Relaxed structures from a DFT study of gaseous TeCl4; name: tellurium tetrachloride

They can include metastable forms and fragments. An ion may have rearranged or come apart. Learned potentials proposed many of the starting structures.

The neutral form of TeCl4 (4 Cl and 1 Te atoms, singlet), relaxed in ωB97X-D3(BJ):
5
pbc="F F F"
Te 0.511 0.01 -0.36
Cl 0.159 -2.348 -0.728
Cl 0.678 2.364 0.138
Cl 0.321 -0.38 1.876
Cl -1.669 0.354 -0.927

The cation of TeCl4 (4 Cl and 1 Te atoms, charge +1, doublet), relaxed in ωB97X-D3(BJ):
5
pbc="F F F"
Te -0.251 0.078 0.238
Cl 0.189 -1.859 -0.782
Cl 1.322 1.391 -0.651
Cl 0.796 -0.371 2.285
Cl -2.055 0.761 -1.09

The anion of TeCl4 (4 Cl and 1 Te atoms, charge -1, doublet), relaxed in ωB97X-D3(BJ):
5
pbc="F F F"
Te 0.205 0.078 -0.207
Cl 0.055 -2.342 -0.707
Cl -0.172 2.303 0.813
Cl 1.761 -0.453 1.646
Cl -1.85 0.414 -1.545
